Relaxed structures from a DFT study of interstitial As at the Σ5 (001) twist grain boundary in diamond-cubic Si

They can include metastable forms and reference structures, such as a clean host or a free molecule. Learned potentials proposed many of the starting structures, and made any amorphous part.

A periodic cell (Si252), relaxed in r2SCAN:
252
Lattice="8.6081 8.6081 0 -8.6081 8.6081 0 1.5371 -4.3035 33.903" pbc="T T T"
Si 1.15 3.641 0.156
Si 1.151 12.254 0.162
Si -6.308 10.29 0.404
Si 2.3 10.294 0.401
Si -2.635 10.837 0.658
Si 5.972 10.841 0.668
Si -1.771 6.087 0.886
Si -1.772 14.698 0.893
Si -3.602 7.519 1.282
Si 5.005 7.523 1.282
Si -7.905 8.822 1.284
Si 0.7 8.828 1.277
Si -5.433 6.085 1.675
Si 3.174 6.089 1.668
Si -4.563 10.839 1.892
Si 4.04 10.837 1.898
Si -0.893 1.685 2.159
Si -0.896 10.299 2.155
Si 0.26 3.644 2.399
Si 0.255 12.258 2.404
Si -6.921 7.419 2.898
Si 1.686 7.424 2.887
Si 3.639 4.2 3.016
Si -1.297 5.315 3.011
Si 3.628 12.803 3.027
Si -1.297 13.933 3.022
Si -3.705 9.039 3.106
Si 4.903 9.037 3.112
Si 1.812 3.379 4.201
Si -1.855 9.881 4.241
Si 6.76 9.871 4.247
Si 1.796 11.99 4.215
Si -3.209 4.845 4.318
Si 5.394 4.856 4.325
Si 0.079 6.586 4.334
Si -5.354 8.241 4.424
Si 3.245 8.243 4.424
Si 0.081 15.193 4.355
Si -2.503 3.073 5.642
Si -4.246 6.544 5.64
Si -0.835 8.307 5.623
Si 7.778 8.306 5.649
Si -6.093 10.125 5.587
Si 2.505 10.126 5.589
Si -2.517 11.686 5.645
Si 0.939 4.909 5.712
Si 4.352 6.554 5.652
Si 0.921 13.511 5.743
Si 0.876 0.617 7.008
Si -0.786 3.971 6.996
Si -5.93 5.704 7.045
Si -2.554 7.456 6.979
Si 6.043 7.462 6.998
Si 0.852 9.223 6.996
Si -4.305 10.898 6.965
Si 4.309 10.892 6.951
Si -0.824 12.576 7.027
Si 2.661 5.714 7.051
Si -1.649 5.73 8.296
Si 6.894 5.722 8.333
Si -6.802 7.474 8.328
Si 1.776 7.487 8.328
Si -3.427 9.17 8.324
Si 5.169 9.182 8.34
Si 0.037 2.295 8.417
Si 3.471 3.986 8.382
Si 0.013 10.882 8.423
Si 3.51 12.588 8.369
Si -3.341 4.874 9.645
Si 0.053 15.195 9.633
Si -1.716 1.418 9.71
Si 5.173 4.884 9.708
Si 0.052 6.613 9.68
Si -5.097 8.313 9.728
Si 3.469 8.324 9.725
Si -1.733 9.991 9.74
Si 1.786 11.734 9.719
Si 1.767 3.152 9.774
Si -2.552 3.174 11.022
Si -4.115 6.589 11.021
Si 7.799 8.279 11.019
Si -2.634 11.737 11.019
Si 0.917 13.491 11.001
Si 2.62 1.402 11.103
Si 0.891 4.924 11.085
Si 4.324 6.604 11.088
Si -0.792 8.289 11.121
Si 2.623 10.029 11.105
Si -5.883 5.756 12.255
Si -0.859 12.552 12.258
Si 0.872 0.539 12.426
Si -0.843 3.999 12.383
Si 6.122 7.401 12.4
Si 4.366 10.924 12.395
Si 4.3 2.301 12.469
Si 2.582 5.817 12.476
Si -2.444 7.389 12.541
Si 0.895 9.225 12.505
Si -6.727 7.427 13.643
Si 0.036 2.315 13.748
Si 6.923 5.569 13.678
Si 5.428 9.251 13.659
Si 3.34 12.616 13.68
Si 3.33 4.038 13.794
Si -3.311 9.204 13.777
Si -0.069 10.958 13.785
Si -1.738 5.523 13.931
Si 1.904 7.625 13.893
Si 0.423 14.496 14.648
Si 5.165 4.696 15.034
Si 3.767 8.494 15.001
Si 1.39 12.322 14.978
Si 1.388 3.579 15.137
Si -3.621 4.745 15.09
Si -5.053 8.42 15.073
Si -1.657 1.594 15.162
Si -1.681 10.084 15.276
Si -0.199 5.245 15.758
Si 0.983 7.196 16.017
Si 4.707 6.654 16.116
Si -4.176 6.646 16.293
Si -3.182 2.86 16.444
Si 0.475 -1.559 16.565
Si 5.509 2.897 16.559
Si 3.616 10.015 16.849
Si -0.68 0.384 16.879
Si 3.627 1.408 16.904
Si -0.681 8.652 16.879
Si 6.769 7.051 17.191
Si 1.734 11.503 17.198
Si 1.816 2.859 17.312
Si 2.81 6.643 17.465
Si -6.072 6.651 17.643
Si -2.349 7.201 17.742
Si -1.174 5.246 18
Si 0.319 10.083 18.483
Si 0.292 1.595 18.596
Si -2.759 3.579 18.623
Si 2.254 4.742 18.668
Si 3.687 8.421 18.679
Si 2.075 13.301 18.724
Si 5.849 3.715 18.782
Si -5.134 8.496 18.751
Si 6.814 5.89 19.108
Si 0.368 5.52 19.823
Si -3.275 7.628 19.865
Si -1.401 2.317 20.008
Si -4.703 4.034 19.968
Si 1.952 9.204 19.982
Si -1.293 10.959 19.97
Si 1.82 0.646 20.098
Si 3.897 4.003 20.082
Si 8.924 5.569 20.076
Si 5.356 7.428 20.114
Si 1.077 7.388 21.208
Si -2.27 9.234 21.249
Si 1.121 -1.206 21.347
Si -2.248 0.546 21.327
Si -3.953 5.815 21.279
Si 2.942 10.905 21.303
Si 2.876 2.312 21.377
Si -0.515 3.994 21.377
Si 4.511 5.756 21.5
Si -0.498 12.548 21.5
Si -0.579 8.298 22.613
Si -0.561 -0.32 22.715
Si 4.622 1.425 22.674
Si -2.26 4.912 22.66
Si 6.322 4.871 22.741
Si -5.697 6.602 22.665
Si 2.74 6.585 22.733
Si 4.624 10.012 22.676
Si 1.189 3.171 22.754
Si 1.272 11.734 22.758
Si 3.759 -0.29 24.035
Si -3.13 3.161 24.01
Si -1.414 6.612 24.03
Si 3.714 8.305 24.031
Si 0.339 9.988 24.021
Si 0.322 1.414 24.052
Si 5.46 3.138 24.065
Si -6.522 4.885 24.066
Si 1.992 4.873 24.13
Si 7.194 6.585 24.074
Si 2.044 0.572 25.41
Si -1.413 2.293 25.383
Si -4.816 4.009 25.424
Si 3.755 4.004 25.439
Si 0.268 5.739 25.426
Si 8.943 5.731 25.389
Si 5.448 7.441 25.381
Si -3.131 7.455 25.384
Si 2.03 9.167 25.426
Si -1.387 10.881 25.377
Si 1.185 -1.167 26.741
Si -2.291 0.559 26.721
Si 8.082 4.006 26.736
Si -2.266 9.168 26.735
Si 2.889 2.287 26.797
Si -0.565 4.009 26.766
Si -3.946 5.737 26.763
Si 4.647 5.729 26.767
Si 1.173 7.434 26.761
Si 2.894 10.901 26.781
Si -0.564 -0.321 28.061
Si 4.639 1.414 28.121
Si 1.156 3.176 28.138
Si -2.245 4.876 28.149
Si 6.382 4.874 28.118
Si -5.688 6.592 28.076
Si 2.911 6.583 28.087
Si -0.559 8.288 28.089
Si 4.629 10.019 28.119
Si 1.17 11.787 28.135
Si 0.26 1.402 29.4
Si 0.271 10.018 29.409
Si 3.761 -0.323 29.456
Si -3.123 3.147 29.468
Si 5.502 3.154 29.457
Si -6.525 4.915 29.476
Si 2.078 4.907 29.484
Si -1.359 6.59 29.515
Si 7.25 6.59 29.495
Si 3.755 8.282 29.457
Si 2.008 0.606 30.725
Si 2.012 9.213 30.734
Si -1.421 2.244 30.808
Si 7.193 2.252 30.811
Si -4.836 3.993 30.837
Si 3.782 3.992 30.831
Si -3.151 7.38 30.827
Si 5.459 7.377 30.817
Si 0.432 -2.786 30.876
Si 0.432 5.818 30.887
Si -0.314 3.932 32.038
Si 8.297 3.941 32.041
Si -2.453 0.545 32.139
Si 2.859 2.277 32.119
Si -2.45 9.16 32.141
Si 2.857 10.886 32.128
Si 1.142 -0.922 32.25
Si -3.812 5.568 32.22
Si 4.797 5.57 32.217
Si 1.143 7.686 32.257
Si -0.688 -0.105 33.439
Si 4.24 1.013 33.445
Si -1.961 4.729 33.357
Si 6.648 4.736 33.36
Si -0.688 8.506 33.442
Si 4.242 9.622 33.449
Si 1.254 3.118 33.569
Si 1.252 11.727 33.574

A periodic cell (AsSi252, net moment 1 μB), relaxed in r2SCAN:
253
Lattice="8.6081 8.6081 0 -8.6081 8.6081 0 1.5371 -4.3035 33.903" pbc="T T T"
Si 1.153 3.521 0.192
Si 1.153 12.13 0.194
Si -6.31 10.165 0.433
Si 2.299 10.165 0.433
Si -2.64 10.718 0.704
Si 5.968 10.719 0.705
Si -1.772 5.963 0.922
Si -1.771 14.571 0.927
Si -3.608 7.394 1.317
Si 5 7.394 1.318
Si -7.91 8.699 1.321
Si 0.697 8.699 1.319
Si -5.438 5.955 1.712
Si 3.167 5.958 1.714
Si -4.574 10.71 1.935
Si 4.034 10.708 1.935
Si -0.903 1.557 2.202
Si -0.904 10.166 2.202
Si 0.249 3.516 2.438
Si 0.248 12.125 2.441
Si -6.936 7.284 2.934
Si 1.67 7.287 2.935
Si 3.612 4.064 3.07
Si -1.314 5.184 3.054
Si -3.721 8.904 3.15
Si 3.611 12.67 3.07
Si -1.314 13.793 3.059
Si 4.887 8.904 3.151
Si 1.779 3.243 4.26
Si -1.87 9.738 4.291
Si 6.741 9.736 4.291
Si 1.78 11.85 4.262
Si -3.228 4.707 4.367
Si 5.378 4.71 4.371
Si 0.059 6.447 4.389
Si 0.062 15.054 4.393
Si -5.375 8.103 4.467
Si 3.232 8.105 4.469
Si -6.13 9.978 5.642
Si 2.478 9.978 5.644
Si -2.543 2.927 5.696
Si -4.281 6.4 5.691
Si 4.326 6.404 5.697
Si -0.863 8.159 5.687
Si 7.748 8.16 5.69
Si -2.546 11.536 5.699
Si 0.888 4.761 5.783
Si 0.89 13.367 5.787
Si -2.594 7.306 7.039
Si 6.016 7.312 7.045
Si -4.339 10.743 7.021
Si 4.273 10.743 7.019
Si 0.833 0.466 7.064
Si -0.851 3.82 7.077
Si -5.968 5.558 7.098
Si 2.633 5.56 7.098
Si 0.829 9.072 7.061
Si -0.851 12.427 7.079
Si 3.436 3.83 8.435
Si -1.744 5.571 8.383
Si 6.865 5.573 8.384
Si -6.85 7.32 8.386
Si 1.751 7.321 8.388
Si -3.473 9.012 8.393
Si 5.139 9.02 8.399
Si 3.446 12.437 8.435
Si -0.02 2.13 8.487
Si -0.024 10.733 8.486
Si 0.005 6.428 9.709
Si 0.013 15.039 9.704
Si -1.766 1.244 9.805
Si 1.725 2.987 9.819
Si -3.456 4.729 9.763
Si 5.146 4.73 9.755
Si -5.154 8.151 9.797
Si 3.451 8.155 9.792
Si -1.773 9.837 9.798
Si 1.73 11.591 9.806
Si -2.643 3.004 11.101
Si 0.832 4.742 11.126
Si -0.849 8.089 11.133
Si 7.771 8.099 11.125
Si -2.665 11.595 11.077
Si 0.837 13.341 11.109
Si 2.575 1.246 11.158
Si -4.29 6.425 11.174
Si 4.316 6.431 11.165
Si 2.579 9.86 11.155
Si -0.905 3.806 12.431
Si -0.917 12.391 12.375
Si 0.846 0.4 12.518
Si 4.264 2.157 12.503
Si -6.082 5.626 12.494
Si 2.53 5.639 12.498
Si 6.114 7.197 12.528
Si 0.846 9.004 12.505
Si 4.278 10.761 12.501
Si -2.499 7.19 12.557
Si -3.259 9.06 13.736
Si 5.389 9.068 13.725
Si -0.065 2.12 13.822
Si 3.216 3.86 13.825
Si -0.092 10.718 13.786
Si 3.237 12.462 13.821
Si 6.795 5.308 13.875
Si -6.773 7.41 13.91
Si 1.868 7.44 13.91
Si -1.798 5.33 13.956
Si 3.746 8.245 15.036
Si -4.926 8.25 15.039
Si 4.987 4.49 15.127
Si 1.309 11.975 15.096
Si 1.306 3.398 15.151
Si -3.631 4.516 15.161
Si -1.67 1.275 15.278
Si -1.69 9.879 15.266
Si -0.271 13.644 15.652
Si -0.249 5.073 15.77
Si 0.875 -1.614 16.013
Si 0.912 7.029 16.006
Si -4.061 6.486 16.298
Si 4.593 6.456 16.273
Si -3.155 2.619 16.507
Si 5.361 2.555 16.461
Si -0.691 -0.122 16.918
Si 3.54 1.139 16.868
Si -0.691 8.494 16.891
Si 3.641 9.752 16.857
Si 1.813 11.169 17.206
Si 1.761 2.64 17.292
Si -6.002 6.496 17.544
Si 2.654 6.49 17.507
Si 7.332 4.842 17.794
Si 6.352 6.949 17.783
Si -2.303 7.038 17.777
Si -1.143 5.083 18.023
Si 0.298 9.907 18.502
Si 2.322 13.038 18.535
Si 0.315 1.29 18.555
Si 5.801 3.279 18.605
Si -2.68 3.394 18.649
Si 2.224 4.535 18.653
Si 3.523 8.291 18.724
Si -5.126 8.299 18.767
Si 0.292 13.452 19.501
As 0.003 -1.537 19.834
Si 0.398 5.369 19.845
Si -3.258 7.451 19.874
Si 5.41 7.503 19.87
Si -1.364 10.692 19.95
Si -1.287 2.163 19.998
Si -4.602 3.859 19.97
Si 4.017 3.984 19.965
Si 1.872 9.103 20.045
Si 1.984 0.709 20.137
Si 1.117 7.237 21.228
Si -3.913 5.657 21.279
Si 4.725 5.742 21.285
Si -2.253 9.011 21.286
Si 6.388 9.084 21.305
Si 2.962 10.787 21.305
Si 3.051 2.356 21.359
Si -0.453 3.851 21.39
Si -0.512 12.354 21.362
Si 1.321 -0.952 21.609
Si 6.42 4.816 22.641
Si 2.916 6.495 22.617
Si -0.529 8.148 22.644
Si 4.692 1.33 22.684
Si -2.21 4.778 22.668
Si -5.607 6.478 22.71
Si 4.661 9.923 22.678
Si 1.277 11.652 22.696
Si -0.543 -0.285 22.808
Si 1.292 3.095 22.75
Si -3.098 3.06 24.03
Si 5.552 3.079 24.019
Si 7.263 6.505 24.047
Si 3.775 8.203 24.013
Si 0.378 9.896 23.997
Si 0.363 1.412 24.125
Si -6.517 4.773 24.061
Si 2.117 4.817 24.076
Si -1.372 6.481 24.052
Si -4.792 8.23 24.06
Si 2.084 0.476 25.429
Si -1.38 2.247 25.438
Si -4.798 3.907 25.424
Si 3.835 3.914 25.417
Si 0.362 5.647 25.402
Si 8.975 5.639 25.398
Si 5.505 7.341 25.369
Si -3.08 7.356 25.407
Si 2.076 9.069 25.403
Si -1.335 10.795 25.368
Si -2.244 0.462 26.726
Si 8.122 3.909 26.747
Si -2.219 9.082 26.741
Si 1.219 -1.263 26.757
Si 2.946 2.201 26.792
Si -0.505 3.953 26.788
Si -3.923 5.638 26.771
Si 4.696 5.636 26.769
Si 1.215 7.349 26.758
Si 2.931 10.792 26.783
Si -0.532 -0.424 28.081
Si 4.677 1.315 28.131
Si 1.204 3.077 28.147
Si 6.417 4.77 28.133
Si -5.66 6.488 28.097
Si 2.949 6.484 28.09
Si -0.52 8.192 28.099
Si 4.665 9.912 28.127
Si 1.206 11.679 28.145
Si -2.209 4.795 28.161
Si 0.294 1.304 29.415
Si 0.301 9.917 29.429
Si 3.787 -0.423 29.472
Si -3.087 3.046 29.474
Si 5.529 3.051 29.478
Si -6.497 4.806 29.496
Si 2.11 4.809 29.498
Si -1.337 6.503 29.536
Si 7.278 6.484 29.517
Si 3.784 8.178 29.473
Si 2.03 0.496 30.75
Si -1.396 2.136 30.826
Si 7.215 2.141 30.834
Si 5.48 7.264 30.84
Si 2.035 9.103 30.758
Si 0.454 -2.902 30.901
Si -4.807 3.879 30.855
Si 3.802 3.882 30.854
Si 0.452 5.709 30.904
Si -3.134 7.278 30.853
Si -0.303 3.826 32.067
Si 8.309 3.829 32.072
Si -2.437 0.434 32.162
Si 2.871 2.168 32.15
Si -3.801 5.458 32.246
Si 4.809 5.457 32.247
Si -2.44 9.053 32.173
Si 2.875 10.775 32.156
Si 1.156 -1.034 32.275
Si 1.154 7.574 32.28
Si -1.957 4.612 33.391
Si 6.653 4.612 33.394
Si -0.68 -0.229 33.468
Si 4.245 0.896 33.481
Si -0.681 8.382 33.473
Si 4.25 9.498 33.479
Si 1.256 2.997 33.602
Si 1.258 11.604 33.605

A periodic cell (AsSi252, net moment 1 μB), relaxed in r2SCAN:
253
Lattice="8.6081 8.6081 0 -8.6081 8.6081 0 1.5371 -4.3035 33.903" pbc="T T T"
Si 1.165 3.522 0.182
Si 1.166 12.129 0.178
Si -6.296 10.168 0.423
Si 2.315 10.169 0.422
Si -2.624 10.718 0.687
Si 5.984 10.719 0.686
Si -1.756 5.967 0.911
Si -1.759 14.572 0.906
Si -3.589 7.4 1.306
Si 5.019 7.398 1.304
Si -7.897 8.703 1.303
Si 0.714 8.703 1.304
Si -5.421 5.967 1.694
Si 3.188 5.963 1.697
Si -4.556 10.716 1.919
Si 4.054 10.717 1.919
Si -0.885 1.567 2.184
Si -0.883 10.175 2.183
Si 0.27 3.524 2.428
Si 0.271 12.133 2.422
Si -6.912 7.3 2.917
Si 1.698 7.298 2.918
Si -1.285 5.201 3.041
Si 3.641 12.686 3.048
Si -1.288 13.804 3.035
Si 3.639 4.073 3.053
Si -3.696 8.916 3.135
Si 4.915 8.916 3.132
Si 1.808 3.259 4.247
Si 1.81 11.871 4.237
Si -3.202 4.735 4.347
Si 5.409 4.723 4.347
Si -1.842 9.754 4.273
Si 6.765 9.758 4.274
Si 0.092 6.464 4.376
Si 3.262 8.119 4.448
Si 0.083 15.075 4.365
Si -5.352 8.125 4.452
Si -6.092 10.002 5.63
Si 2.523 10.005 5.613
Si -2.505 2.96 5.672
Si -4.247 6.431 5.674
Si 4.371 6.424 5.668
Si -0.82 8.186 5.668
Si 7.786 8.186 5.666
Si -2.505 11.557 5.678
Si 0.93 4.784 5.77
Si 0.92 13.395 5.753
Si 0.866 0.495 7.046
Si -2.553 7.341 7.018
Si 6.059 7.335 7.016
Si 0.881 9.107 7.032
Si -4.293 10.77 7.004
Si 4.313 10.782 6.989
Si -0.813 3.851 7.059
Si -5.947 5.593 7.065
Si 2.687 5.585 7.073
Si -0.808 12.455 7.054
Si 1.818 7.36 8.347
Si 3.499 3.864 8.417
Si -1.702 5.609 8.36
Si 6.918 5.604 8.361
Si -6.813 7.352 8.367
Si -3.418 9.049 8.379
Si 5.197 9.061 8.354
Si 3.467 12.478 8.395
Si 0.023 2.165 8.469
Si 0.04 10.771 8.459
Si -3.445 4.78 9.712
Si 5.21 4.77 9.742
Si 0.073 6.474 9.655
Si 3.517 8.213 9.747
Si 0.058 15.07 9.695
Si -1.722 1.271 9.781
Si 1.782 3.026 9.788
Si -5.108 8.184 9.767
Si -1.698 9.879 9.769
Si 1.778 11.637 9.801
Si -2.658 3.038 11.023
Si 2.637 1.287 11.122
Si 0.894 4.796 11.072
Si 4.402 6.512 11.12
Si -0.763 8.13 11.088
Si 7.828 8.133 11.119
Si 2.64 9.896 11.133
Si -2.558 11.644 11.059
Si 0.897 13.391 11.12
Si -4.249 6.469 11.154
Si -0.917 3.874 12.282
Si 2.607 5.74 12.417
Si -4.24 10.777 12.434
Si -0.843 12.452 12.416
Si 0.918 0.443 12.491
Si -6.027 5.691 12.515
Si -2.416 7.226 12.483
Si 6.178 7.251 12.546
Si 0.912 9.051 12.49
Si 4.318 10.803 12.496
Si -0.081 2.21 13.644
Si 3.395 3.955 13.647
Si -3.122 9.097 13.677
Si 5.447 9.126 13.748
Si 0.01 10.768 13.803
Si 3.284 12.507 13.834
Si -1.737 5.358 13.865
Si 6.889 5.383 13.935
Si -6.675 7.499 13.945
Si 1.94 7.493 13.898
Si 1.43 3.519 14.759
Si -4.689 8.165 15
Si -3.518 4.478 15.121
Si 5.043 4.573 15.11
Si 3.785 8.319 15.066
Si 1.365 12.04 15.154
Si -1.561 1.338 15.269
Si -1.6 9.922 15.255
Si -0.153 5.087 15.635
Si -0.202 13.712 15.773
Si 0.947 -1.545 16.038
Si 0.947 7.059 15.984
As 1.67 1.786 16.263
Si -3.932 6.398 16.29
Si 4.597 6.503 16.302
Si -3.086 2.619 16.517
Si -3.08 11.296 16.459
Si 3.83 1.107 16.763
Si -0.666 8.496 16.898
Si 3.656 9.829 16.905
Si -0.622 -0.048 16.953
Si 1.812 11.263 17.293
Si -5.897 6.486 17.491
Si 2.652 6.536 17.52
Si -2.185 6.933 17.787
Si 6.333 7.091 17.797
Si 0.866 3.174 17.937
Si -0.973 4.919 18.024
Si 7.481 5.123 18.026
Si 0.309 9.922 18.516
Si 5.929 3.433 18.627
Si -2.676 3.382 18.684
Si -5.067 8.322 18.679
Si 3.51 8.328 18.746
Si 2.247 13.153 18.665
Si 0.099 1.215 18.862
Si 2.226 4.732 18.89
Si -3.214 7.451 19.853
Si 5.344 7.463 19.899
Si 0.41 13.975 19.854
Si -4.606 3.886 19.977
Si 4.025 3.867 19.988
Si 0.353 5.486 20.017
Si -1.308 10.77 19.967
Si 1.927 0.485 20.091
Si 1.859 9.119 20.079
Si -1.491 2.108 20.213
Si 1.125 -1.384 21.249
Si 2.965 2.194 21.336
Si -3.92 5.674 21.295
Si 4.687 5.664 21.313
Si 1.092 7.309 21.345
Si -2.24 9.054 21.269
Si 2.942 10.808 21.327
Si -0.503 3.844 21.446
Si 6.239 8.991 21.43
Si -0.477 12.449 21.379
Si -5.71 6.451 22.639
Si -0.547 -0.477 22.661
Si 4.66 1.287 22.674
Si 1.259 3.029 22.74
Si -2.248 4.779 22.709
Si 6.39 4.768 22.679
Si 2.893 6.463 22.653
Si -0.573 8.193 22.706
Si 1.254 11.653 22.731
Si 4.556 9.883 22.762
Si 0.357 1.262 24.014
Si -3.125 3.029 24.045
Si 5.509 3.031 24.025
Si -4.847 8.177 24.013
Si 0.348 9.91 24.043
Si -6.514 4.76 24.074
Si 2.086 4.76 24.072
Si -1.398 6.478 24.074
Si 7.234 6.455 24.066
Si 3.716 8.157 24.082
Si 2.062 0.435 25.405
Si -1.372 2.154 25.368
Si -4.812 3.88 25.444
Si 3.807 3.882 25.422
Si 0.341 5.612 25.397
Si 8.962 5.608 25.406
Si -3.134 7.324 25.393
Si 5.49 7.316 25.388
Si 2.025 9.039 25.445
Si -1.375 10.784 25.393
Si -2.252 0.435 26.727
Si -0.513 3.881 26.74
Si -2.261 9.05 26.732
Si 1.208 -1.291 26.755
Si 2.918 2.163 26.779
Si 8.1 3.892 26.761
Si -3.938 5.61 26.779
Si 4.679 5.605 26.771
Si 1.181 7.306 26.775
Si 2.911 10.767 26.798
Si -0.537 -0.443 28.08
Si 4.653 1.292 28.126
Si 1.19 3.051 28.134
Si -2.208 4.748 28.131
Si 6.401 4.756 28.142
Si -5.673 6.466 28.098
Si 2.937 6.463 28.089
Si -0.557 8.159 28.094
Si 4.659 9.893 28.125
Si 1.188 11.657 28.152
Si 0.289 1.284 29.412
Si 0.283 9.887 29.419
Si 3.778 -0.445 29.47
Si -3.091 3.026 29.467
Si 5.516 3.029 29.471
Si -6.508 4.788 29.496
Si 2.102 4.785 29.487
Si -1.347 6.461 29.52
Si 7.271 6.471 29.517
Si 3.78 8.158 29.466
Si 2.03 0.485 30.746
Si 2.03 9.088 30.743
Si -1.397 2.126 30.819
Si 7.208 2.124 30.824
Si -4.808 3.868 30.845
Si 3.799 3.87 30.846
Si -3.136 7.252 30.84
Si 5.478 7.257 30.837
Si 0.45 -2.91 30.897
Si 0.45 5.694 30.892
Si 2.877 2.157 32.141
Si -0.297 3.815 32.057
Si 8.309 3.815 32.058
Si 2.875 10.763 32.137
Si -2.433 0.428 32.155
Si -3.798 5.444 32.239
Si 4.813 5.447 32.236
Si -2.435 9.031 32.156
Si 1.16 -1.042 32.271
Si 1.161 7.561 32.268
Si -1.945 4.611 33.379
Si 6.662 4.611 33.38
Si -0.672 -0.225 33.46
Si 4.257 0.89 33.468
Si -0.671 8.379 33.456
Si 4.257 9.5 33.465
Si 1.269 2.998 33.59
Si 1.268 11.604 33.588
